Relaxed structures from a DFT study of the Si vacancy on Si-terminated C49 TiSi2(010)

They can include metastable forms and reference structures, such as a clean host or a free molecule. Learned potentials proposed many of the starting structures, and made any amorphous part.

A slab (Si55Ti24), relaxed in r2SCAN with the first 32 atoms held:
79
Lattice="7.0539 -7.1303 0 7.0539 7.1303 0 0 0 24" pbc="T T F"
Si 7.054 -4.457 6.5
Si 3.527 -0.891 6.5
Si 7.054 -0.891 6.5
Si 10.581 -0.891 6.5
Si 3.527 2.674 6.5
Si 7.054 2.674 6.5
Si 10.581 2.674 6.5
Si 7.054 6.239 6.5
Ti 5.29 -2.674 7.106
Ti 8.817 -2.674 7.106
Ti 1.763 0.891 7.106
Ti 5.29 0.891 7.106
Ti 8.817 0.891 7.106
Ti 12.344 0.891 7.106
Ti 5.29 4.456 7.106
Ti 8.817 4.456 7.106
Si 7.054 -6.239 9.094
Si 5.29 -4.457 9.086
Si 8.817 -4.457 9.086
Si 3.527 -2.674 9.094
Si 7.054 -2.674 9.094
Si 10.581 -2.674 9.094
Si 1.763 -0.891 9.086
Si 5.29 -0.891 9.086
Si 8.817 -0.891 9.086
Si 12.344 -0.891 9.086
Si 3.527 0.891 9.094
Si 7.054 0.891 9.094
Si 10.581 0.891 9.094
Si 5.29 2.674 9.086
Si 8.817 2.674 9.086
Si 7.054 4.456 9.094
Ti 7.064 -4.456 11.096
Ti 3.541 -0.891 11.078
Ti 7.04 -0.892 11.078
Ti 10.594 -0.892 11.078
Ti 3.517 2.674 11.096
Ti 7.042 2.674 11.068
Ti 10.592 2.674 11.068
Ti 7.04 6.24 11.078
Si 5.306 -2.687 11.749
Si 8.817 -2.636 11.683
Si 1.763 0.854 11.682
Si 5.274 0.905 11.749
Si 8.817 0.885 11.686
Si 12.36 0.905 11.749
Si 5.274 4.443 11.749
Si 8.817 4.463 11.685
Si 8.817 -4.456 13.145
Si 1.763 -0.882 13.328
Si 5.29 -0.891 13.35
Si 8.817 -0.9 13.329
Si 12.344 -0.891 13.35
Si 8.817 2.674 13.287
Si 5.298 -4.456 13.422
Si 5.283 2.674 13.421
Ti 3.502 -2.674 13.755
Ti 7.079 0.892 13.755
Ti 10.555 0.892 13.755
Ti 7.079 4.456 13.754
Ti 7.066 -6.238 13.924
Ti 7.066 -2.675 13.924
Ti 10.569 -2.675 13.924
Ti 3.515 0.893 13.923
Si 8.819 -4.456 15.477
Si 3.498 -0.919 15.809
Si 7.083 -0.863 15.809
Si 10.552 -0.863 15.809
Si 7.084 6.21 15.809
Si 5.146 -2.592 15.902
Si 5.435 0.809 15.903
Si 12.2 0.81 15.902
Si 8.818 0.989 15.883
Si 6.983 2.674 15.851
Si 10.652 2.674 15.85
Si 8.818 4.359 15.883
Si 5.435 4.538 15.902
Si 1.764 0.55 16.55
Si 8.818 -2.332 16.55

A slab (Si55Ti24), relaxed in r2SCAN with the first 32 atoms held:
79
Lattice="7.0539 -7.1303 0 7.0539 7.1303 0 0 0 24" pbc="T T F"
Si 7.054 -4.457 6.5
Si 3.527 -0.891 6.5
Si 7.054 -0.891 6.5
Si 10.581 -0.891 6.5
Si 3.527 2.674 6.5
Si 7.054 2.674 6.5
Si 10.581 2.674 6.5
Si 7.054 6.239 6.5
Ti 5.29 -2.674 7.106
Ti 8.817 -2.674 7.106
Ti 1.763 0.891 7.106
Ti 5.29 0.891 7.106
Ti 8.817 0.891 7.106
Ti 12.344 0.891 7.106
Ti 5.29 4.456 7.106
Ti 8.817 4.456 7.106
Si 7.054 -6.239 9.094
Si 5.29 -4.457 9.086
Si 8.817 -4.457 9.086
Si 3.527 -2.674 9.094
Si 7.054 -2.674 9.094
Si 10.581 -2.674 9.094
Si 1.763 -0.891 9.086
Si 5.29 -0.891 9.086
Si 8.817 -0.891 9.086
Si 12.344 -0.891 9.086
Si 3.527 0.891 9.094
Si 7.054 0.891 9.094
Si 10.581 0.891 9.094
Si 5.29 2.674 9.086
Si 8.817 2.674 9.086
Si 7.054 4.456 9.094
Ti 7.067 -4.462 11.091
Ti 3.541 -0.889 11.078
Ti 7.046 -0.89 11.069
Ti 10.602 -0.888 11.081
Ti 3.516 2.672 11.094
Ti 7.042 2.676 11.068
Ti 10.593 2.674 11.069
Ti 7.038 6.237 11.083
Si 5.316 -2.673 11.722
Si 8.82 -2.645 11.678
Si 1.762 0.847 11.729
Si 8.817 0.886 11.665
Si 12.361 0.894 11.749
Si 8.81 4.479 11.692
Si 5.265 0.906 11.782
Si 5.273 4.436 11.764
Si 8.813 -4.455 13.179
Si 8.826 -0.888 13.306
Si 8.809 2.659 13.263
Si 5.311 -4.448 13.378
Si 1.775 -0.878 13.407
Si 5.285 -0.908 13.377
Si 12.345 -0.896 13.374
Si 5.284 2.678 13.475
Ti 3.504 -2.709 13.693
Ti 7.074 0.882 13.731
Ti 10.56 0.907 13.797
Ti 7.097 4.453 13.767
Ti 7.042 -6.239 13.926
Ti 7.086 -2.669 13.877
Ti 10.567 -2.663 13.897
Ti 3.525 0.9 13.943
Si 8.626 -4.619 15.514
Si 3.51 -0.983 15.726
Si 5.176 -2.636 15.756
Si 10.55 -0.925 15.849
Si 7.044 -0.849 15.78
Si 6.989 2.642 15.848
Si 5.388 0.829 15.869
Si 8.774 0.939 15.862
Si 10.594 2.714 15.866
Si 8.883 4.399 15.887
Si 5.396 4.498 15.855
Si 7.148 6.058 15.851
Si 12.121 0.866 15.983
Si 8.737 -2.417 16.407
Si 7.234 -6.111 16.834

A slab (Si55Ti24), relaxed in r2SCAN with the first 32 atoms held:
79
Lattice="7.0539 -7.1303 0 7.0539 7.1303 0 0 0 24" pbc="T T F"
Si 7.054 -4.457 6.5
Si 3.527 -0.891 6.5
Si 7.054 -0.891 6.5
Si 10.581 -0.891 6.5
Si 3.527 2.674 6.5
Si 7.054 2.674 6.5
Si 10.581 2.674 6.5
Si 7.054 6.239 6.5
Ti 5.29 -2.674 7.106
Ti 8.817 -2.674 7.106
Ti 1.763 0.891 7.106
Ti 5.29 0.891 7.106
Ti 8.817 0.891 7.106
Ti 12.344 0.891 7.106
Ti 5.29 4.456 7.106
Ti 8.817 4.456 7.106
Si 7.054 -6.239 9.094
Si 5.29 -4.457 9.086
Si 8.817 -4.457 9.086
Si 3.527 -2.674 9.094
Si 7.054 -2.674 9.094
Si 10.581 -2.674 9.094
Si 1.763 -0.891 9.086
Si 5.29 -0.891 9.086
Si 8.817 -0.891 9.086
Si 12.344 -0.891 9.086
Si 3.527 0.891 9.094
Si 7.054 0.891 9.094
Si 10.581 0.891 9.094
Si 5.29 2.674 9.086
Si 8.817 2.674 9.086
Si 7.054 4.456 9.094
Ti 7.077 -4.455 11.098
Ti 3.533 -0.898 11.072
Ti 7.045 -0.892 11.082
Ti 10.597 -0.882 11.084
Ti 3.515 2.68 11.081
Ti 7.036 2.669 11.076
Ti 10.59 2.672 11.075
Ti 7.041 6.237 11.08
Si 8.818 -2.623 11.732
Si 1.763 0.852 11.711
Si 5.261 0.877 11.716
Si 8.814 0.876 11.696
Si 5.277 4.467 11.72
Si 8.808 4.463 11.691
Si 5.32 -2.682 11.751
Si 12.376 0.905 11.753
Si 8.806 -4.462 13.182
Si 5.286 2.676 13.318
Si 8.79 2.669 13.288
Si 5.328 -4.445 13.426
Si 1.771 -0.893 13.374
Si 5.27 -0.897 13.374
Si 8.826 -0.882 13.425
Si 12.333 -0.888 13.365
Ti 3.496 -2.707 13.698
Ti 7.041 0.901 13.723
Ti 10.578 0.94 13.751
Ti 7.06 4.446 13.786
Ti 7.06 -6.262 13.925
Ti 7.068 -2.662 13.936
Ti 10.589 -2.675 13.877
Ti 3.52 0.911 13.885
Si 8.611 -4.636 15.525
Si 3.548 -1.007 15.72
Si 5.193 -2.684 15.768
Si 7.011 -0.799 15.82
Si 10.615 -0.802 15.775
Si 5.331 0.868 15.817
Si 7.094 2.631 15.802
Si 8.8 0.843 15.91
Si 12.163 0.963 15.871
Si 10.531 2.725 15.854
Si 5.254 4.422 15.862
Si 8.849 4.444 15.935
Si 7.04 6.005 15.953
Si 3.778 2.593 16.359
Si 7.2 -6.108 16.845

A slab (Si55Ti24), relaxed in r2SCAN with the first 32 atoms held:
79
Lattice="7.0539 -7.1303 0 7.0539 7.1303 0 0 0 24" pbc="T T F"
Si 7.054 -4.457 6.5
Si 3.527 -0.891 6.5
Si 7.054 -0.891 6.5
Si 10.581 -0.891 6.5
Si 3.527 2.674 6.5
Si 7.054 2.674 6.5
Si 10.581 2.674 6.5
Si 7.054 6.239 6.5
Ti 5.29 -2.674 7.106
Ti 8.817 -2.674 7.106
Ti 1.763 0.891 7.106
Ti 5.29 0.891 7.106
Ti 8.817 0.891 7.106
Ti 12.344 0.891 7.106
Ti 5.29 4.456 7.106
Ti 8.817 4.456 7.106
Si 7.054 -6.239 9.094
Si 5.29 -4.457 9.086
Si 8.817 -4.457 9.086
Si 3.527 -2.674 9.094
Si 7.054 -2.674 9.094
Si 10.581 -2.674 9.094
Si 1.763 -0.891 9.086
Si 5.29 -0.891 9.086
Si 8.817 -0.891 9.086
Si 12.344 -0.891 9.086
Si 3.527 0.891 9.094
Si 7.054 0.891 9.094
Si 10.581 0.891 9.094
Si 5.29 2.674 9.086
Si 8.817 2.674 9.086
Si 7.054 4.456 9.094
Ti 7.061 -4.446 11.093
Ti 3.51 -0.884 11.07
Ti 7.06 -0.903 11.077
Ti 10.588 -0.896 11.082
Ti 3.518 2.675 11.082
Ti 7.053 2.669 11.064
Ti 10.586 2.67 11.074
Ti 7.051 6.251 11.081
Si 5.287 0.875 11.639
Si 5.299 -2.689 11.738
Si 8.825 0.869 11.697
Si 5.29 4.47 11.7
Si 8.804 4.456 11.694
Si 8.818 -2.693 11.819
Si 1.729 0.935 11.803
Si 12.378 0.913 11.757
Si 5.295 2.662 13.247
Si 1.745 -0.9 13.328
Si 5.284 -0.89 13.303
Si 12.343 -0.885 13.343
Si 8.793 2.677 13.299
Si 5.33 -4.443 13.44
Si 8.836 -0.891 13.421
Si 8.796 -4.449 13.562
Ti 7.054 0.898 13.702
Ti 10.581 0.936 13.745
Ti 3.485 -2.676 13.754
Ti 10.619 -2.68 13.849
Ti 3.566 0.863 13.757
Ti 7.039 4.439 13.814
Ti 7.008 -2.62 13.874
Ti 7.063 -6.282 13.987
Si 5.187 -2.667 15.805
Si 3.51 -0.944 15.779
Si 7.073 -0.831 15.761
Si 10.602 -0.827 15.751
Si 5.369 0.828 15.794
Si 12.174 0.937 15.844
Si 7.087 2.585 15.787
Si 8.826 0.838 15.922
Si 1.979 0.948 15.897
Si 3.691 2.52 15.902
Si 10.558 2.686 15.902
Si 5.199 4.382 15.892
Si 8.832 4.362 15.921
Si 7.014 5.813 16.161
Si 7.057 -6.34 17.119

A slab (Si55Ti24), relaxed in r2SCAN with the first 32 atoms held:
79
Lattice="7.0539 -7.1303 0 7.0539 7.1303 0 0 0 24" pbc="T T F"
Si 7.054 -4.457 6.5
Si 3.527 -0.891 6.5
Si 7.054 -0.891 6.5
Si 10.581 -0.891 6.5
Si 3.527 2.674 6.5
Si 7.054 2.674 6.5
Si 10.581 2.674 6.5
Si 7.054 6.239 6.5
Ti 5.29 -2.674 7.106
Ti 8.817 -2.674 7.106
Ti 1.763 0.891 7.106
Ti 5.29 0.891 7.106
Ti 8.817 0.891 7.106
Ti 12.344 0.891 7.106
Ti 5.29 4.456 7.106
Ti 8.817 4.456 7.106
Si 7.054 -6.239 9.094
Si 5.29 -4.457 9.086
Si 8.817 -4.457 9.086
Si 3.527 -2.674 9.094
Si 7.054 -2.674 9.094
Si 10.581 -2.674 9.094
Si 1.763 -0.891 9.086
Si 5.29 -0.891 9.086
Si 8.817 -0.891 9.086
Si 12.344 -0.891 9.086
Si 3.527 0.891 9.094
Si 7.054 0.891 9.094
Si 10.581 0.891 9.094
Si 5.29 2.674 9.086
Si 8.817 2.674 9.086
Si 7.054 4.456 9.094
Ti 7.063 -4.467 11.099
Ti 3.522 -0.884 11.079
Ti 7.056 -0.897 11.061
Ti 10.588 -0.899 11.076
Ti 3.515 2.67 11.097
Ti 7.047 2.682 11.059
Ti 10.583 2.674 11.068
Ti 7.054 6.255 11.09
Si 5.298 -2.667 11.667
Si 5.275 0.911 11.744
Si 8.814 0.885 11.664
Si 12.352 0.886 11.702
Si 5.284 4.436 11.734
Si 8.812 4.481 11.701
Si 8.826 -2.702 11.763
Si 1.767 0.902 11.818
Si 5.301 -4.458 13.288
Si 5.281 -0.906 13.305
Si 8.82 -0.876 13.305
Si 12.35 -0.886 13.326
Si 8.811 2.659 13.27
Si 1.77 -0.887 13.428
Si 8.836 -4.462 13.502
Si 5.265 2.679 13.451
Ti 3.528 -2.728 13.725
Ti 7.053 0.901 13.72
Ti 7.034 -2.626 13.795
Ti 10.6 -2.642 13.832
Ti 10.558 0.898 13.784
Ti 7.076 4.447 13.75
Ti 3.573 0.842 13.88
Ti 7.009 -6.232 13.955
Si 3.547 -1.009 15.724
Si 7.234 -4.238 15.809
Si 5.236 -2.734 15.782
Si 10.422 -0.99 15.83
Si 6.897 -0.785 15.755
Si 5.306 0.946 15.844
Si 8.727 0.932 15.791
Si 6.986 2.689 15.848
Si 5.343 4.504 15.802
Si 7.114 6.079 15.808
Si 10.501 2.682 15.865
Si 8.843 4.429 15.936
Si 11.878 0.805 16.16
Si 8.489 -2.318 16.457
Si 6.977 -6.211 17.033

A slab (Si55Ti24), relaxed in r2SCAN with the first 32 atoms held:
79
Lattice="7.0539 -7.1303 0 7.0539 7.1303 0 0 0 24" pbc="T T F"
Si 7.054 -4.457 6.5
Si 3.527 -0.891 6.5
Si 7.054 -0.891 6.5
Si 10.581 -0.891 6.5
Si 3.527 2.674 6.5
Si 7.054 2.674 6.5
Si 10.581 2.674 6.5
Si 7.054 6.239 6.5
Ti 5.29 -2.674 7.106
Ti 8.817 -2.674 7.106
Ti 1.763 0.891 7.106
Ti 5.29 0.891 7.106
Ti 8.817 0.891 7.106
Ti 12.344 0.891 7.106
Ti 5.29 4.456 7.106
Ti 8.817 4.456 7.106
Si 7.054 -6.239 9.094
Si 5.29 -4.457 9.086
Si 8.817 -4.457 9.086
Si 3.527 -2.674 9.094
Si 7.054 -2.674 9.094
Si 10.581 -2.674 9.094
Si 1.763 -0.891 9.086
Si 5.29 -0.891 9.086
Si 8.817 -0.891 9.086
Si 12.344 -0.891 9.086
Si 3.527 0.891 9.094
Si 7.054 0.891 9.094
Si 10.581 0.891 9.094
Si 5.29 2.674 9.086
Si 8.817 2.674 9.086
Si 7.054 4.456 9.094
Ti 7.074 -4.457 11.083
Ti 3.534 -0.901 11.081
Ti 7.047 -0.882 11.081
Ti 10.588 -0.882 11.081
Ti 3.506 2.674 11.083
Ti 7.038 2.674 11.084
Ti 10.597 2.674 11.084
Ti 7.047 6.229 11.081
Si 5.321 -2.669 11.718
Si 8.817 -2.62 11.719
Si 1.763 0.837 11.719
Si 5.26 0.887 11.719
Si 8.817 0.893 11.714
Si 12.375 0.886 11.718
Si 5.26 4.461 11.719
Si 8.817 4.455 11.714
Si 8.817 -4.457 13.146
Si 5.317 -4.456 13.327
Si 5.291 -0.891 13.341
Si 12.344 -0.892 13.341
Si 5.264 2.674 13.328
Si 8.818 2.674 13.337
Si 1.763 -0.901 13.403
Si 8.817 -0.882 13.403
Ti 3.537 -2.695 13.746
Ti 7.044 0.913 13.746
Ti 10.591 0.913 13.746
Ti 7.044 4.435 13.746
Ti 7.064 -6.238 13.917
Ti 7.064 -2.675 13.918
Ti 10.571 -2.675 13.917
Ti 3.517 0.892 13.917
Si 8.818 -4.454 15.481
Si 5.266 -2.701 15.836
Si 3.605 -1.024 15.842
Si 6.976 -0.757 15.843
Si 10.659 -0.758 15.843
Si 5.315 0.92 15.835
Si 12.32 0.92 15.836
Si 7.16 2.674 15.82
Si 10.476 2.674 15.82
Si 5.315 4.429 15.836
Si 6.977 6.106 15.842
Si 8.818 0.831 15.94
Si 8.818 4.516 15.941
Si 6.7 -4.456 16.575
Si 3.881 2.675 16.576

A slab (Si55Ti24), relaxed in r2SCAN with the first 32 atoms held:
79
Lattice="7.0539 -7.1303 0 7.0539 7.1303 0 0 0 24" pbc="T T F"
Si 7.054 -4.457 6.5
Si 3.527 -0.891 6.5
Si 7.054 -0.891 6.5
Si 10.581 -0.891 6.5
Si 3.527 2.674 6.5
Si 7.054 2.674 6.5
Si 10.581 2.674 6.5
Si 7.054 6.239 6.5
Ti 5.29 -2.674 7.106
Ti 8.817 -2.674 7.106
Ti 1.763 0.891 7.106
Ti 5.29 0.891 7.106
Ti 8.817 0.891 7.106
Ti 12.344 0.891 7.106
Ti 5.29 4.456 7.106
Ti 8.817 4.456 7.106
Si 7.054 -6.239 9.094
Si 5.29 -4.457 9.086
Si 8.817 -4.457 9.086
Si 3.527 -2.674 9.094
Si 7.054 -2.674 9.094
Si 10.581 -2.674 9.094
Si 1.763 -0.891 9.086
Si 5.29 -0.891 9.086
Si 8.817 -0.891 9.086
Si 12.344 -0.891 9.086
Si 3.527 0.891 9.094
Si 7.054 0.891 9.094
Si 10.581 0.891 9.094
Si 5.29 2.674 9.086
Si 8.817 2.674 9.086
Si 7.054 4.456 9.094
Ti 7.061 -4.463 11.082
Ti 3.52 -0.885 11.082
Ti 7.054 -0.893 11.075
Ti 10.58 -0.893 11.075
Ti 3.52 2.668 11.082
Ti 7.054 2.676 11.075
Ti 10.58 2.676 11.075
Ti 7.061 6.245 11.082
Si 5.29 -2.674 11.682
Si 8.817 -2.688 11.733
Si 5.283 0.891 11.716
Si 8.817 0.891 11.725
Si 12.351 0.891 11.715
Si 5.29 4.456 11.682
Si 8.817 4.471 11.733
Si 1.763 0.891 11.804
Si 5.3 -4.452 13.324
Si 5.28 -0.896 13.324
Si 12.355 -0.896 13.323
Si 5.28 2.679 13.324
Si 8.817 -4.459 13.45
Si 1.763 -0.888 13.449
Si 8.817 -0.88 13.363
Si 8.818 2.662 13.363
Ti 3.53 -2.703 13.761
Ti 7.05 -2.645 13.761
Ti 10.584 -2.644 13.761
Ti 7.049 0.892 13.799
Ti 10.585 0.891 13.798
Ti 7.05 4.427 13.76
Ti 7.01 -6.239 13.88
Ti 3.57 0.891 13.881
Si 7.001 -4.346 15.804
Si 3.579 -1.003 15.806
Si 3.579 2.785 15.806
Si 7.002 6.128 15.804
Si 5.29 -2.675 15.864
Si 8.817 -2.693 15.926
Si 7.069 -0.873 15.879
Si 10.567 -0.873 15.882
Si 7.068 2.655 15.881
Si 10.567 2.655 15.881
Si 5.291 4.456 15.863
Si 8.817 4.473 15.925
Si 5.289 0.89 15.953
Si 8.818 0.891 15.995
Si 12.346 0.891 15.953

A slab (Si55Ti24), relaxed in r2SCAN with the first 32 atoms held:
79
Lattice="7.0539 -7.1303 0 7.0539 7.1303 0 0 0 24" pbc="T T F"
Si 7.054 -4.457 6.5
Si 3.527 -0.891 6.5
Si 7.054 -0.891 6.5
Si 10.581 -0.891 6.5
Si 3.527 2.674 6.5
Si 7.054 2.674 6.5
Si 10.581 2.674 6.5
Si 7.054 6.239 6.5
Ti 5.29 -2.674 7.106
Ti 8.817 -2.674 7.106
Ti 1.763 0.891 7.106
Ti 5.29 0.891 7.106
Ti 8.817 0.891 7.106
Ti 12.344 0.891 7.106
Ti 5.29 4.456 7.106
Ti 8.817 4.456 7.106
Si 7.054 -6.239 9.094
Si 5.29 -4.457 9.086
Si 8.817 -4.457 9.086
Si 3.527 -2.674 9.094
Si 7.054 -2.674 9.094
Si 10.581 -2.674 9.094
Si 1.763 -0.891 9.086
Si 5.29 -0.891 9.086
Si 8.817 -0.891 9.086
Si 12.344 -0.891 9.086
Si 3.527 0.891 9.094
Si 7.054 0.891 9.094
Si 10.581 0.891 9.094
Si 5.29 2.674 9.086
Si 8.817 2.674 9.086
Si 7.054 4.456 9.094
Ti 7.054 -4.456 11.111
Ti 3.527 -0.891 11.068
Ti 7.054 -0.9 11.078
Ti 10.581 -0.891 11.068
Ti 3.522 2.674 11.073
Ti 7.054 2.674 11.065
Ti 10.586 2.674 11.073
Ti 7.054 6.248 11.078
Si 5.285 0.888 11.691
Si 8.823 0.888 11.691
Si 5.285 4.46 11.691
Si 8.823 4.459 11.692
Si 5.306 -2.697 11.767
Si 8.802 -2.697 11.767
Si 1.748 0.914 11.767
Si 12.36 0.914 11.767
Si 1.766 -0.895 13.331
Si 5.287 -0.887 13.33
Si 8.82 -0.887 13.33
Si 12.341 -0.895 13.331
Si 5.297 2.674 13.32
Si 8.81 2.674 13.321
Si 5.32 -4.457 13.49
Si 8.788 -4.457 13.49
Ti 3.504 -2.676 13.777
Ti 10.604 -2.676 13.777
Ti 3.55 0.893 13.777
Ti 7.054 0.903 13.755
Ti 10.557 0.893 13.777
Ti 7.054 4.444 13.756
Ti 7.054 -6.298 13.943
Ti 7.054 -2.615 13.941
Si 3.527 -0.892 15.793
Si 10.58 -0.892 15.793
Si 7.054 -0.831 15.84
Si 7.054 6.179 15.841
Si 5.142 -2.608 15.936
Si 8.966 -2.609 15.936
Si 1.914 0.826 15.937
Si 12.194 0.826 15.937
Si 5.335 0.922 15.896
Si 8.773 0.922 15.896
Si 3.507 2.674 15.886
Si 7.054 2.674 15.886
Si 10.6 2.674 15.887
Si 5.334 4.426 15.897
Si 8.774 4.426 15.897
